Relaxed structures from a DFT study of CH3CC adsorbed on Cu(111)

They can include metastable forms and reference structures, such as a clean host or a free molecule. Learned potentials proposed many of the starting structures, and made any amorphous part.

A slab (C3Cu64H3), relaxed in rev-vdW-DF2 with the first 32 atoms held:
70
Lattice="10.2041 0 0 -5.102 8.837 0 0 0 25" pbc="T T F"
Cu 1.276 0.736 6
Cu 3.826 0.736 6
Cu 6.378 0.736 6
Cu 8.929 0.736 6
Cu 0 2.946 6
Cu 2.551 2.946 6
Cu 5.102 2.946 6
Cu 7.653 2.946 6
Cu -1.276 5.155 6
Cu 1.275 5.155 6
Cu 3.826 5.155 6
Cu 6.378 5.155 6
Cu -2.551 7.364 6
Cu 0 7.364 6
Cu 2.551 7.364 6
Cu 5.102 7.364 6
Cu 0 0 8.083
Cu 2.551 0 8.083
Cu 5.102 0 8.083
Cu 7.653 0 8.083
Cu -1.276 2.209 8.083
Cu 1.275 2.209 8.083
Cu 3.826 2.209 8.083
Cu 6.378 2.209 8.083
Cu -2.551 4.418 8.083
Cu 0 4.418 8.083
Cu 2.551 4.418 8.083
Cu 5.102 4.418 8.083
Cu -3.827 6.628 8.083
Cu -1.276 6.628 8.083
Cu 1.276 6.628 8.083
Cu 3.826 6.628 8.083
Cu 5.067 1.498 10.135
Cu -1.307 3.696 10.145
Cu 1.247 3.696 10.149
Cu 3.797 3.699 10.136
Cu 6.338 3.699 10.135
Cu -2.584 5.905 10.147
Cu 2.524 5.908 10.148
Cu -3.854 8.117 10.142
Cu -1.305 8.122 10.147
Cu 1.247 8.121 10.144
Cu -0.032 1.477 10.168
Cu 2.496 1.48 10.178
Cu 7.638 1.481 10.173
Cu -0.031 5.909 10.153
Cu 5.068 5.934 10.176
Cu 3.806 8.125 10.167
Cu 3.8 0.759 12.204
Cu 6.303 0.764 12.2
Cu -0.033 2.999 12.183
Cu 2.52 2.975 12.203
Cu 5.056 2.973 12.212
Cu 7.592 2.995 12.201
Cu -1.308 5.17 12.218
Cu 1.241 5.174 12.22
Cu 3.786 5.169 12.203
Cu 6.345 5.167 12.204
Cu -2.541 7.358 12.192
Cu -0.03 7.384 12.219
Cu 2.487 7.364 12.18
Cu 1.282 0.752 12.279
Cu 8.805 0.805 12.285
Cu 5.093 7.353 12.273
C 0.008 0.021 13.606
C 9.407 0.365 14.506
H 7.657 0.153 15.664
C 8.631 0.668 15.694
H 8.429 1.748 15.763
H 9.168 0.351 16.602

A slab (C3Cu64H3), relaxed in rev-vdW-DF2 with the first 32 atoms held:
70
Lattice="10.2041 0 0 -5.102 8.837 0 0 0 25" pbc="T T F"
Cu 1.276 0.736 6
Cu 3.826 0.736 6
Cu 6.378 0.736 6
Cu 8.929 0.736 6
Cu 0 2.946 6
Cu 2.551 2.946 6
Cu 5.102 2.946 6
Cu 7.653 2.946 6
Cu -1.276 5.155 6
Cu 1.275 5.155 6
Cu 3.826 5.155 6
Cu 6.378 5.155 6
Cu -2.551 7.364 6
Cu 0 7.364 6
Cu 2.551 7.364 6
Cu 5.102 7.364 6
Cu 0 0 8.083
Cu 2.551 0 8.083
Cu 5.102 0 8.083
Cu 7.653 0 8.083
Cu -1.276 2.209 8.083
Cu 1.275 2.209 8.083
Cu 3.826 2.209 8.083
Cu 6.378 2.209 8.083
Cu -2.551 4.418 8.083
Cu 0 4.418 8.083
Cu 2.551 4.418 8.083
Cu 5.102 4.418 8.083
Cu -3.827 6.628 8.083
Cu -1.276 6.628 8.083
Cu 1.276 6.628 8.083
Cu 3.826 6.628 8.083
Cu 5.068 1.488 10.145
Cu -1.306 3.699 10.147
Cu 1.246 3.699 10.147
Cu 6.346 3.702 10.145
Cu -2.578 5.914 10.136
Cu -3.85 8.116 10.133
Cu -1.309 8.116 10.139
Cu 1.244 8.114 10.143
Cu 3.801 8.116 10.147
Cu -0.027 1.489 10.152
Cu 2.516 1.513 10.178
Cu 7.621 1.488 10.152
Cu 3.789 3.705 10.161
Cu -0.01 5.895 10.175
Cu 2.523 5.898 10.163
Cu 5.055 5.902 10.171
Cu 1.228 0.741 12.203
Cu 3.791 0.747 12.203
Cu 6.334 0.754 12.219
Cu 8.884 0.753 12.221
Cu -0.083 2.94 12.193
Cu 5.09 2.946 12.183
Cu 7.608 2.964 12.218
Cu -1.327 5.175 12.208
Cu 6.368 5.18 12.198
Cu -2.585 7.387 12.211
Cu -0.043 7.389 12.205
Cu 2.511 7.421 12.178
Cu 5.081 7.41 12.198
Cu 2.482 2.925 12.279
Cu 1.198 5.17 12.277
Cu 3.86 5.223 12.268
C 2.519 4.367 13.608
C 3.088 4.977 14.542
H 3.581 6.716 15.627
C 3.634 5.619 15.721
H 4.693 5.349 15.859
H 3.075 5.319 16.621

A slab (C3Cu64H3), relaxed in rev-vdW-DF2 with the first 32 atoms held:
70
Lattice="10.2041 0 0 -5.102 8.837 0 0 0 25" pbc="T T F"
Cu 1.276 0.736 6
Cu 3.826 0.736 6
Cu 6.378 0.736 6
Cu 8.929 0.736 6
Cu 0 2.946 6
Cu 2.551 2.946 6
Cu 5.102 2.946 6
Cu 7.653 2.946 6
Cu -1.276 5.155 6
Cu 1.275 5.155 6
Cu 3.826 5.155 6
Cu 6.378 5.155 6
Cu -2.551 7.364 6
Cu 0 7.364 6
Cu 2.551 7.364 6
Cu 5.102 7.364 6
Cu 0 0 8.083
Cu 2.551 0 8.083
Cu 5.102 0 8.083
Cu 7.653 0 8.083
Cu -1.276 2.209 8.083
Cu 1.275 2.209 8.083
Cu 3.826 2.209 8.083
Cu 6.378 2.209 8.083
Cu -2.551 4.418 8.083
Cu 0 4.418 8.083
Cu 2.551 4.418 8.083
Cu 5.102 4.418 8.083
Cu -3.827 6.628 8.083
Cu -1.276 6.628 8.083
Cu 1.276 6.628 8.083
Cu 3.826 6.628 8.083
Cu 7.626 1.496 10.136
Cu -1.308 3.698 10.139
Cu 1.244 3.695 10.143
Cu 3.801 3.697 10.147
Cu 6.354 3.698 10.133
Cu -0.034 5.906 10.145
Cu -3.856 8.117 10.147
Cu 1.244 8.12 10.145
Cu 3.796 8.117 10.147
Cu -0.009 1.476 10.176
Cu 2.523 1.479 10.164
Cu 5.055 1.484 10.171
Cu -2.586 5.932 10.178
Cu 2.519 5.906 10.152
Cu 5.075 5.907 10.152
Cu -1.313 8.124 10.162
Cu 6.37 0.762 12.198
Cu 8.878 0.757 12.208
Cu -0.043 2.971 12.205
Cu 2.511 3.002 12.179
Cu 5.082 2.992 12.198
Cu 7.62 2.969 12.211
Cu -1.312 5.166 12.204
Cu 1.232 5.172 12.219
Cu 3.782 5.171 12.221
Cu 6.331 5.16 12.203
Cu -0.012 7.364 12.182
Cu 2.506 7.382 12.218
Cu 5.018 7.358 12.193
Cu 1.198 0.75 12.278
Cu 3.863 0.805 12.268
Cu -2.622 7.345 12.279
C -2.587 8.796 13.607
C 3.132 0.534 14.534
H 3.718 2.231 15.64
C 3.727 1.132 15.713
H 4.778 0.817 15.822
H 3.177 0.837 16.62

A slab (C3Cu64H3), relaxed in rev-vdW-DF2 with the first 32 atoms held:
70
Lattice="10.2041 0 0 -5.102 8.837 0 0 0 25" pbc="T T F"
Cu 1.276 0.736 6
Cu 3.826 0.736 6
Cu 6.378 0.736 6
Cu 8.929 0.736 6
Cu 0 2.946 6
Cu 2.551 2.946 6
Cu 5.102 2.946 6
Cu 7.653 2.946 6
Cu -1.276 5.155 6
Cu 1.275 5.155 6
Cu 3.826 5.155 6
Cu 6.378 5.155 6
Cu -2.551 7.364 6
Cu 0 7.364 6
Cu 2.551 7.364 6
Cu 5.102 7.364 6
Cu 0 0 8.083
Cu 2.551 0 8.083
Cu 5.102 0 8.083
Cu 7.653 0 8.083
Cu -1.276 2.209 8.083
Cu 1.275 2.209 8.083
Cu 3.826 2.209 8.083
Cu 6.378 2.209 8.083
Cu -2.551 4.418 8.083
Cu 0 4.418 8.083
Cu 2.551 4.418 8.083
Cu 5.102 4.418 8.083
Cu -3.827 6.628 8.083
Cu -1.276 6.628 8.083
Cu 1.276 6.628 8.083
Cu 3.826 6.628 8.083
Cu 2.518 1.487 10.147
Cu 7.626 1.49 10.148
Cu 1.248 3.698 10.142
Cu 3.797 3.704 10.147
Cu 6.35 3.703 10.145
Cu 5.067 5.917 10.135
Cu -3.866 8.118 10.135
Cu -1.308 8.114 10.145
Cu 1.247 8.116 10.148
Cu 3.797 8.118 10.135
Cu -0.034 1.516 10.178
Cu 5.072 1.49 10.153
Cu -1.296 3.707 10.168
Cu -2.566 5.9 10.172
Cu -0.032 5.897 10.168
Cu 2.497 5.899 10.177
Cu 1.243 0.748 12.204
Cu 8.888 0.75 12.203
Cu 3.794 0.752 12.218
Cu 6.344 0.756 12.22
Cu 2.561 2.94 12.192
Cu 7.59 2.947 12.182
Cu 5.072 2.966 12.218
Cu 3.8 5.177 12.204
Cu 6.304 5.183 12.201
Cu -2.612 7.414 12.2
Cu -0.032 7.419 12.181
Cu 2.519 7.393 12.203
Cu 5.055 7.391 12.212
Cu -0.01 2.933 12.277
Cu -1.398 5.226 12.284
Cu 1.281 5.169 12.275
C -0.007 4.417 13.606
C -0.75 4.875 14.508
H -2.472 4.895 15.726
C -1.455 5.317 15.696
H -1.556 6.415 15.703
H -0.919 5.008 16.606

A slab (C3Cu64H3), relaxed in rev-vdW-DF2 with the first 32 atoms held:
70
Lattice="10.2041 0 0 -5.102 8.837 0 0 0 25" pbc="T T F"
Cu 1.276 0.736 6
Cu 3.826 0.736 6
Cu 6.378 0.736 6
Cu 8.929 0.736 6
Cu 0 2.946 6
Cu 2.551 2.946 6
Cu 5.102 2.946 6
Cu 7.653 2.946 6
Cu -1.276 5.155 6
Cu 1.275 5.155 6
Cu 3.826 5.155 6
Cu 6.378 5.155 6
Cu -2.551 7.364 6
Cu 0 7.364 6
Cu 2.551 7.364 6
Cu 5.102 7.364 6
Cu 0 0 8.083
Cu 2.551 0 8.083
Cu 5.102 0 8.083
Cu 7.653 0 8.083
Cu -1.276 2.209 8.083
Cu 1.275 2.209 8.083
Cu 3.826 2.209 8.083
Cu 6.378 2.209 8.083
Cu -2.551 4.418 8.083
Cu 0 4.418 8.083
Cu 2.551 4.418 8.083
Cu 5.102 4.418 8.083
Cu -3.827 6.628 8.083
Cu -1.276 6.628 8.083
Cu 1.276 6.628 8.083
Cu 3.826 6.628 8.083
Cu 2.521 1.493 10.143
Cu 5.073 1.49 10.147
Cu 7.623 1.49 10.146
Cu 3.801 3.706 10.135
Cu -2.582 5.904 10.144
Cu -0.026 5.906 10.148
Cu 2.529 5.908 10.133
Cu 5.07 5.907 10.139
Cu -3.86 8.115 10.143
Cu -0.038 1.496 10.162
Cu -1.303 3.688 10.165
Cu 1.23 3.694 10.169
Cu 6.37 3.685 10.177
Cu -1.307 8.115 10.152
Cu 1.249 8.116 10.151
Cu 3.793 8.141 10.178
Cu 1.266 0.736 12.179
Cu 6.293 0.73 12.193
Cu 3.782 0.754 12.218
Cu 2.546 2.972 12.195
Cu 5.052 2.966 12.208
Cu -1.316 5.21 12.182
Cu 1.258 5.203 12.197
Cu 3.795 5.179 12.211
Cu 6.334 5.181 12.206
Cu -2.594 7.381 12.219
Cu -0.044 7.38 12.22
Cu 2.506 7.372 12.204
Cu 5.066 7.378 12.203
Cu 8.857 0.721 12.276
Cu 0.044 3.016 12.267
Cu 7.574 2.958 12.284
C 8.876 2.207 13.606
C -0.577 2.65 14.509
H 1.176 2.654 15.68
C 0.161 3.08 15.681
H 0.265 4.177 15.694
H -0.353 2.765 16.602
